Relaxed structures: amorphous Sb14Ge11Te50S25

A learned potential made each cell by melting and quenching, and DFT then relaxed it at 0 K.

A cell of the glass, with its volume free (11 Ge, 25 S, 14 Sb and 50 Te atoms), relaxed in r2SCAN+rVV10:
100
Lattice="14.8535 0 0 0 14.8535 0 0 0 14.8535" pbc="T T T"
Ge 7.919 12.672 0.02
Te 0.667 8.481 0.178
S 2.909 4.255 0.274
Sb 12.054 3.447 0.528
Te 13.703 10.492 0.62
Te 11.878 13.537 0.688
Te 5.452 5.939 1.445
S 5.848 2.362 1.492
Te 9.631 5.985 1.522
Te 4.057 8.303 1.844
Sb 1.17 3.511 1.908
Te 14.644 6.501 1.972
Te 2.601 11.327 1.982
S 8.476 12.289 2.103
Te 14.103 14.373 2.087
Sb 7.748 9.758 2.247
Te 10.589 9.145 2.37
Te 2.384 0.907 2.769
Te 9.489 1.864 2.767
Sb 14.755 11.748 3.01
Te 7.415 6.575 3.237
Ge 4.585 2.13 3.327
Te 12.899 3.818 3.511
Te 4.084 12.848 3.746
Sb 10.172 4.399 3.874
Te 11.646 11.353 4.016
S 4.285 4.18 4.154
S 5.943 0.832 4.539
Te 3.555 7.587 4.499
Te 11.123 0.534 4.592
Te 11.558 7.408 4.675
S 0.082 9.285 4.834
Sb 0.942 6.342 5.124
Te 6.02 11.304 5.055
Te 0.718 3.28 5.461
Te 1.06 13.13 5.7
Te 9.028 14.053 5.711
Sb 12.744 9.676 6.002
S 7.406 3.718 6.107
Ge 3.147 3.813 6.075
Sb 2.058 10.356 6.087
Te 9.01 9.998 6.355
Te 13.233 12.85 6.421
Ge 6.147 1.913 6.474
Te 13.118 5.845 6.66
S 6.437 7.256 6.932
Te 11.166 3.242 7.163
Te 2.837 6.056 7.324
S 4.221 2.411 7.488
Sb 13.651 1.345 7.655
Ge 7.14 5.278 7.74
Te 4.943 11.309 7.674
Te 4.164 13.915 7.788
Te 10.064 12.105 7.872
Te 6.891 14.813 8.027
S 0.834 9.758 8.143
Te 9.5 6.066 8.492
Sb 7.945 8.473 8.54
Te 9.568 1.824 8.849
Te 12.942 7.289 9.032
Te 0.03 14.053 9.308
S 14.558 2.977 9.363
Te 11.952 0.016 9.468
Te 5.544 4.469 9.668
S 3.843 8.525 9.668
Ge 2.034 9.834 10.05
Te 10.587 10.25 10.189
S 2.9 1.602 10.36
Sb 1.049 6.51 10.52
Sb 12.461 4.888 10.647
S 8.872 13.594 10.835
Te 2.717 12.145 10.996
Sb 0.545 1.372 11.076
Te 6.627 6.469 11.268
S 0.624 8.811 11.439
S 6.925 10.404 11.473
S 5.582 14.262 11.453
Ge 4.309 7.594 11.669
Ge 8.886 11.516 11.665
Te 13.462 11.637 11.955
Sb 7.672 0.492 12.099
Ge 4.095 0.944 12.132
S 14.422 5.277 12.07
S 2.834 6.055 12.237
Te 10.626 6.479 12.368
Te 9.015 4.242 12.632
Te 11.183 2.546 12.651
S 5.307 2.731 12.881
Te 12.425 14.019 12.855
Te 1.081 11.802 13.249
S 4.247 9.078 13.361
Ge 6.26 10.049 13.575
S 9.538 11.544 13.788
Te 2.908 0.275 14.378
S 7.996 0.001 14.502
Te 14.511 2.39 14.641
S 5.797 11.976 14.563
Ge 4.212 2.466 14.824
Te 12.493 6.301 14.826
S 7.68 8.802 14.782

A cell of the glass, with its volume free (11 Ge, 25 S, 14 Sb and 50 Te atoms), relaxed in r2SCAN+rVV10:
100
Lattice="14.814 0 0 0 14.814 0 0 0 14.814" pbc="T T T"
Sb 7.72 6.18 0.108
Te 4.727 11.567 0.127
S 12.963 3.615 0.335
Ge 14.728 10.675 0.28
Te 9.297 12.801 0.462
S 13.03 14.658 0.457
Te 7.446 0.028 0.649
Te 13.989 7.162 0.73
Te 4.941 5.903 0.771
S 8.456 3.979 0.876
S 1.535 2.931 0.979
Te 6.606 9.808 1.126
Sb 3.101 0.971 1.156
Te 11.719 8.702 1.394
S 5.089 2.419 1.462
Te 2.312 8.911 1.573
Ge 4.776 8.136 2.066
Te 5.5 13.5 2.107
S 8.265 7.109 2.332
Ge 12.32 3.483 2.462
Te 10.498 1.605 2.705
Sb 0.652 13.909 2.869
Ge 1.69 3.483 3.111
S 11.335 5.384 3.077
Te 14.007 11.433 3.067
Sb 8.907 4.866 3.218
S 2.521 5.583 3.262
Te 9.398 10.1 3.392
S 2.642 12.536 3.468
Ge 1.664 10.475 3.6
Te 9.352 12.828 3.568
Ge 5.035 2.382 3.701
Te 11.802 14.227 4.208
Te 14.195 3.641 4.276
S 5.07 7.795 4.31
Te 12.117 8.629 4.263
S 2.91 2.068 4.385
S 5.94 4.294 4.478
Ge 4.263 5.749 4.634
Te 14.594 7.324 4.598
Te 6.456 0.534 4.752
S 0.191 0.166 5.087
Te 5.594 11.527 5.199
Te 8.575 6.878 5.856
Te 1.372 9.195 5.88
Te 12.85 11.872 5.943
Sb 4.109 13.883 5.898
Sb 11.746 5.086 6.716
S 3.389 5.61 6.707
Ge 14.777 13.51 6.753
Te 10.788 0.68 6.993
Te 9.261 11.227 7.095
Te 11.067 7.861 7.196
Te 9.022 4.543 7.321
Te 5.398 9.905 7.381
S 1.846 12.515 7.359
Te 0.449 4.292 7.975
Te 11.147 12.899 8.193
S 5.959 3.218 8.3
Ge 4.822 5.109 8.371
Te 2.843 1.167 8.628
Te 1.046 7.017 8.557
Te 4.894 14.079 8.579
S 14.149 14.524 8.612
S 10.213 1.954 9.07
S 5.994 6.836 9.13
Te 7.013 11.264 9.174
Te 12.787 4.531 9.282
Te 13.33 7.68 9.411
Te 0.163 10.082 9.366
Ge 1.457 13.777 9.524
Sb 8.862 8.148 9.679
S 3.425 4.877 10.132
Te 7.173 0.44 10.514
Te 9.868 5.525 10.488
Sb 5.124 2.608 10.616
S 10.639 9.449 10.826
Sb 10.916 0.531 10.962
Te 4.678 11.392 11.041
Sb 5.146 6.202 11.469
S 7.485 8.322 11.785
Te 13.143 12.574 11.85
S 6.499 4.226 12.003
Te 0.95 10.431 12.019
S 12.67 1.914 12.105
Te 0.083 5.246 12.117
Te 3.188 8.721 12.232
Te 0.784 1.234 12.444
Te 8.818 12.239 12.399
Te 8.853 1.621 12.537
Sb 6.098 13.196 12.656
Sb 13.334 7.487 12.821
Sb 9.408 9.261 12.961
Te 10.742 6.225 13.055
Te 3.439 0.625 13.168
Te 2.286 6.207 13.473
Ge 14.371 14.042 13.589
Te 12.209 10.931 14.121
Sb 11.615 1.699 14.42
S 1.027 12.72 14.679

A cell of the glass, with its volume free (11 Ge, 25 S, 14 Sb and 50 Te atoms), relaxed in r2SCAN+rVV10:
100
Lattice="14.7787 0 0 0 14.7787 0 0 0 14.7787" pbc="T T T"
Ge 9.725 4.564 0.397
S 14.146 4.952 0.482
S 10.781 6.524 0.606
S 11.459 13.935 0.747
Te 1.726 8.744 0.85
Te 6.627 10.124 0.808
Te 9.547 10.357 0.797
Te 3.372 6.376 1.009
Te 12.717 10.137 1.011
Te 5.261 14.471 0.99
Ge 0.529 3.19 1.382
S 0.382 12.826 1.439
Te 4.445 3.383 1.645
S 13.822 1.511 1.772
Te 7.837 14.243 1.919
S 8.724 3.92 2.307
Ge 11.557 6.19 2.693
Ge 0.092 14.574 2.744
S 12.314 4.115 2.969
S 13.28 7.476 3.122
S 10.65 0.935 3.449
Te 1.623 4.478 3.419
Ge 10.421 3.169 3.506
S 5.646 11.622 3.499
Te 10.56 11.104 3.58
Te 1.164 9.944 3.706
S 4.612 7.989 3.85
Te 2.359 0.305 3.864
S 10.003 6.741 4.145
S 13.527 13.649 4.304
Te 6.182 1.841 4.424
Sb 7.973 11.883 4.619
Ge 5.499 9.828 4.77
Ge 1.389 2.449 5.056
Sb 11.871 8.17 5.137
Ge 2.842 8.562 5.126
S 7.582 9.508 5.403
S 13.958 2.44 5.503
Ge 10.063 1.124 5.595
S 10.122 3.368 5.727
Ge 13.589 0.323 5.986
Te 14.316 9.99 6.029
Te 5.018 3.752 6.076
Te 7.683 0.219 6.176
Te 2.08 6.419 6.38
S 3.945 10.085 6.402
Te 10.6 11.802 6.46
Sb 1.938 12.757 6.603
Te 12.718 6.087 6.938
S 11.554 0.177 6.975
S 4.052 13.848 7.033
Te 8.366 6.099 7.144
Te 2.777 2.656 7.268
Te 5.903 7.138 7.531
S 0.253 14.507 7.591
Te 10.202 9.338 7.675
S 6.994 11.995 7.937
Sb 14.743 7.652 8.043
Sb 7.986 3.39 8.1
Sb 13.486 12.002 8.386
S 10.276 3.611 9.089
Sb 5.042 12.863 9.132
Te 1.392 11.506 9.202
Te 12.445 9.47 9.424
S 6.157 0.309 9.515
Te 3.21 5.708 9.456
Sb 9.026 0.234 9.63
Te 3.297 8.616 9.656
Sb 8.678 12.046 9.788
Te 6.119 8.566 9.961
S 6.953 3.918 10.245
Te 9.09 7.186 10.209
Te 0.473 5.469 10.277
Te 11.835 1.1 10.386
Te 2.496 14.557 10.854
Te 13.093 13.51 11.024
Te 3.589 2.387 11.155
Sb 9.202 4.38 11.213
Te 12.428 5.633 11.686
Te 6.834 12.151 11.903
Sb 5.79 0.357 11.976
Te 4.413 5.402 12.032
Te 14.648 9.739 12.041
Te 11.157 11.825 12.09
Te 8.646 1.031 12.286
Te 14.469 2.041 12.64
Te 9.235 8.476 12.688
Te 2.499 9.012 12.896
Te 6.477 8.526 13.265
Sb 1.943 5.679 13.41
Te 12.967 8.195 13.539
Te 2.019 13.655 13.487
Ge 12.995 3.952 13.59
Te 7.491 5.096 13.918
Te 2.15 2.711 14.098
S 11.08 2.968 14.35
Sb 9.456 13.136 14.324
Te 4.208 12.189 14.373
Sb 13.227 12.592 14.465
Te 6.37 2.604 14.573

A cell of the glass, with its volume free (11 Ge, 25 S, 14 Sb and 50 Te atoms), relaxed in r2SCAN+rVV10:
100
Lattice="14.9229 0 0 0 14.9229 0 0 0 14.9229" pbc="T T T"
Te 6.13 10.211 0.11
Te 10.109 9.107 0.478
S 2.301 0.73 0.74
Te 6.365 2.779 0.835
Te 2.835 4.437 0.842
Ge 1.072 2.566 0.936
Te 4.652 13.345 0.892
Te 0.849 6.383 1.015
Te 11.355 0.734 1.274
Ge 13.001 2.716 1.267
S 11.873 4.647 1.29
Te 13.943 9.332 1.375
Te 8.345 13.756 1.417
Te 8.137 11.048 1.852
Ge 1.436 10.175 1.971
S 1.364 12.358 2.278
S 5.28 6.568 2.449
Ge 6.525 4.678 2.605
S 14.704 2.732 2.769
Ge 10.621 4.262 3.096
Te 8.714 6.005 3.11
Te 9.874 1.768 3.42
Ge 12.86 9.781 3.672
Te 2.99 9.008 3.765
S 11.545 11.575 3.754
Sb 3.686 5.492 4.036
Te 7.123 14.304 3.959
S 14.861 6.554 4.145
S 11.45 8.094 4.221
Te 5.477 12.148 4.239
S 5.392 3.719 4.313
Te 13.557 0.004 4.365
S 12.005 4.453 4.889
Te 6.845 9.807 5.044
Ge 12.8 6.543 5.068
Ge 0.893 8.351 5.09
S 14.498 10.182 5.134
Ge 12.162 13.033 5.434
Te 2.429 13.712 5.553
Te 1.09 3.054 5.768
S 8.299 3.024 5.856
Ge 0.529 0.512 6.153
S 10.1 13.422 6.284
Te 4.357 6.816 6.545
Te 7.137 6.775 6.464
S 1.403 7.95 7.202
Sb 10.273 2.479 7.277
S 13.012 6.713 7.258
S 13.066 12.326 7.361
Te 6.188 14.509 7.554
Te 6.813 10.652 7.722
Sb 3.042 9.953 7.752
Sb 6.825 2.8 7.865
Sb 13.33 9.119 7.901
Te 2.735 3.105 8.004
Ge 10.883 12.164 7.983
Te 3.601 13.546 8.014
Te 10.489 9.599 8.18
S 14.871 0.165 8.296
Te 10.246 5.197 8.337
S 1.164 11.362 8.672
S 8.678 1.542 8.883
Te 7.074 8.029 8.893
Te 13.375 3.674 9.056
Sb 0.715 2.069 9.671
Te 7.94 4.902 9.784
Te 0.944 6.099 9.814
S 10.248 13.209 9.824
S 3.476 9.099 9.952
Te 12.091 1.442 10.081
Te 6.536 14.185 10.313
Te 13.72 7.839 10.426
Te 4.864 2.751 10.769
Te 4.457 5.52 10.753
Te 6.791 11.507 10.929
Sb 1.454 10.468 10.951
Te 13.898 12.44 11.149
Sb 9.692 11.248 11.251
Te 2.013 14.75 11.503
Te 3.431 12.356 11.858
Sb 9.921 6.372 11.988
Te 0.206 4.749 12.118
S 8.278 8.228 12.169
Te 11.175 2.78 12.351
Te 12.751 10.037 12.557
Te 8.88 1.4 12.913
Sb 7.223 3.75 13.167
Te 4.901 6.395 13.275
Te 1.011 7.163 13.31
S 9.698 12.691 13.258
Sb 3.244 1.591 13.4
Te 13.722 13.641 13.626
Te 5.547 14.867 13.697
Te 11.876 7.417 13.902
S 9.135 5.148 13.989
S 14.292 2.63 14.355
Sb 7.592 7.804 14.51
Te 2.531 9.871 14.543
Sb 11.615 11.828 14.542
Sb 2.057 12.697 14.755

A cell of the glass, with its volume free (11 Ge, 25 S, 14 Sb and 50 Te atoms), relaxed in r2SCAN+rVV10:
100
Lattice="14.8179 0 0 0 14.8179 0 0 0 14.8179" pbc="T T T"
Te 7.31 10.279 0.163
S 9.678 3.568 0.33
Te 1.01 10.525 0.406
Te 12.958 4.421 0.511
Te 10.175 7.203 0.594
Te 7.474 6.81 0.924
Te 3.914 0.894 1.018
Sb 7.373 3.955 1.169
S 9.902 12.96 1.287
Te 2.72 8.198 1.449
Te 1.3 2.182 1.476
S 13.589 13.344 1.746
S 2.944 13.6 1.718
Te 4.052 5.449 2.059
Te 4.548 10.152 2.364
Sb 8.624 11.185 2.487
Te 13.514 7.787 2.687
Ge 11.536 13.586 2.678
Te 10.89 8.655 2.875
Te 11.029 1.246 3.021
Te 6.508 12.887 3.179
Te 13.5 5.079 3.28
Te 7.433 1.046 3.585
Te 14.785 14.288 3.612
S 7.743 7.751 3.758
Te 8.095 3.958 3.91
Te 4.729 1.238 4.079
Ge 13.343 1.932 4.218
Te 2.562 4.726 4.272
S 11.521 12.138 4.41
Sb 6.079 6.202 4.657
S 0.165 10.741 4.748
Te 2.74 7.709 5.003
Te 3.703 10.602 4.989
Ge 13.617 12.458 5.167
Sb 14.172 8.628 5.745
Sb 8.682 8.212 6.065
S 12.496 1.132 6.21
S 10.345 6.243 6.257
Te 6.522 11.039 6.256
S 1.717 14.485 6.405
S 11.96 9.436 6.541
S 0.652 3.326 6.689
Te 9.465 13.97 6.682
Te 5.352 0.981 6.889
Te 4.239 4.508 6.915
S 6.788 6.914 6.915
Sb 3.908 13.41 7.272
S 13.34 12.774 7.359
Ge 13.799 2.19 7.613
Te 8.582 3.081 7.553
Te 2.591 7.101 7.732
Ge 11.363 7.562 7.73
Te 8.874 11.622 7.951
Ge 0.369 13.843 8.035
Sb 2.504 2.615 8.243
Te 5.031 10.095 8.404
S 12.555 3.845 8.46
Te 13.703 6.573 8.572
Te 0.436 8.937 8.585
Sb 8.438 0.556 8.84
Ge 10.54 3.141 9.238
S 14.656 0.859 9.256
Te 9.378 8.39 9.341
S 1.175 12.197 9.337
S 3.88 14.447 9.545
Te 5.448 3.604 9.691
Te 7.675 6.176 9.814
S 10.692 1.043 9.887
S 1.57 4.055 10.121
Te 12.111 10.504 10.243
Sb 6.234 11.907 10.226
Ge 2.719 13.002 10.791
Te 12.845 13.051 10.838
Te 10.364 4.971 11.107
Ge 3.503 4.405 11.208
S 7.105 9.907 11.335
Te 3.362 6.99 11.488
S 4.013 11.325 11.464
Sb 14.302 6.352 11.897
Te 12.84 3.899 12.116
Te 5.856 0.167 12.227
Te 7.692 2.232 12.345
S 9.113 12.804 12.368
Ge 13.063 9.703 12.526
Te 0.862 9.769 12.584
Te 7.713 6.393 12.667
S 12.341 7.583 12.747
Sb 9.102 10.331 12.744
Ge 11.279 13.113 12.871
Te 1.846 14.041 12.98
S 3.629 3.314 13.183
Te 5.156 7.309 13.54
Sb 1.253 2.847 13.578
Te 11.835 0.646 13.768
Te 11.964 11.09 14.45
Sb 9.153 1.217 14.55
Te 0.579 5.561 14.525
Sb 3.563 12.267 14.533
Te 6.183 13.921 14.799

A cell of the glass, with its volume free (11 Ge, 25 S, 14 Sb and 50 Te atoms), relaxed in r2SCAN+rVV10:
100
Lattice="14.8525 0 0 0 14.8525 0 0 0 14.8525" pbc="T T T"
S 0.671 2.612 0.346
Te 8.235 6.374 0.334
Sb 5.68 9.378 0.443
Te 8.369 12.641 0.388
Ge 13.511 3.5 0.745
Sb 6.476 14.65 0.743
Sb 2.607 0.129 0.837
S 11.834 2.045 0.765
Te 4.258 2.57 0.855
S 14.105 7.938 1.109
S 1.957 5.95 1.214
Te 8.338 9.115 1.28
S 12.287 11.185 1.507
Ge 2.097 3.767 1.667
Te 10.741 5.73 1.927
Te 4.343 13.065 1.86
Ge 13.052 9.388 2.491
Ge 0.273 6.614 2.586
Te 4.369 9.029 2.875
Te 7.838 0.773 2.974
Te 0.855 0.441 3.112
Te 13.398 4.63 3.125
Te 6.921 4.905 3.558
Te 13.081 12.548 3.627
Sb 9.518 3.797 3.717
Te 10.967 8.284 3.677
Te 9.098 13.174 3.87
Te 0.038 10.304 4.064
Te 1.757 3.408 4.235
S 0.835 7.62 4.421
Te 6.74 9.149 4.444
Te 4.597 1.11 4.56
Te 3.47 5.516 5.058
Te 10.853 10.854 5.173
Te 6.708 12.423 5.29
Te 2.253 14.617 5.377
S 10.577 1.334 5.673
S 10.213 4.933 5.787
Sb 5.65 3.851 5.893
Te 3.571 11.154 6.091
Te 13.991 13.715 6.393
Te 6.234 0.053 6.549
Te 4.93 8.541 6.557
Te 9.028 9.124 6.646
Ge 10.864 3.139 6.943
Te 6.989 6.271 7.162
Sb 10.84 14.141 7.158
S 13.053 3.557 7.264
Sb 0.777 5.891 7.455
S 14.009 7.912 7.486
Te 14.129 11.208 7.51
Te 2.033 2.893 7.879
Te 7.757 11.028 8.171
Ge 3.252 11.881 8.525
S 8.677 14.372 8.51
S 2.405 13.969 8.671
S 9.561 3.21 8.795
Te 11.709 10.913 8.811
Te 3.002 7.006 8.891
S 11.893 0.486 9.082
Sb 4.246 4.514 9.303
Te 11.019 6.536 9.504
Ge 9.792 1.106 9.589
Ge 13.427 7.445 9.566
Sb 13.069 3.585 9.713
S 1.993 10.433 9.662
S 5.437 1.17 9.916
S 14.737 5.554 9.907
Te 6.662 6.401 9.872
S 5.045 12.339 9.895
Te 0.549 1.989 9.982
Te 8.796 9.32 10.21
Ge 3.986 14.347 10.23
Te 14.531 12.892 11.004
S 14.254 8.843 11.114
Sb 3.942 9.719 11.101
Ge 12.88 10.665 11.137
Te 3.345 4.054 11.904
Te 7.577 3.68 12.006
Te 9.108 0.947 12.109
Te 10.56 13.344 12.064
Te 9.917 6.435 12.197
S 3.141 14.818 12.187
S 13.156 1.667 12.261
Sb 5.073 1.856 12.306
Te 7.047 9.781 12.318
Ge 12.861 14.342 12.567
Te 7.2 12.494 12.675
Te 2.768 7.573 12.752
S 3.473 11.27 13.005
Te 11.246 10.376 13.214
Sb 11.218 3.072 13.405
Sb 0.85 12.767 13.641
Te 11.84 7.729 13.66
S 13.094 4.803 13.873
Te 5.354 6.745 14.13
S 0.11 10.474 14.097
Sb 2.378 9.724 14.602
S 13.685 13.863 14.589
Te 8.165 3.263 14.677
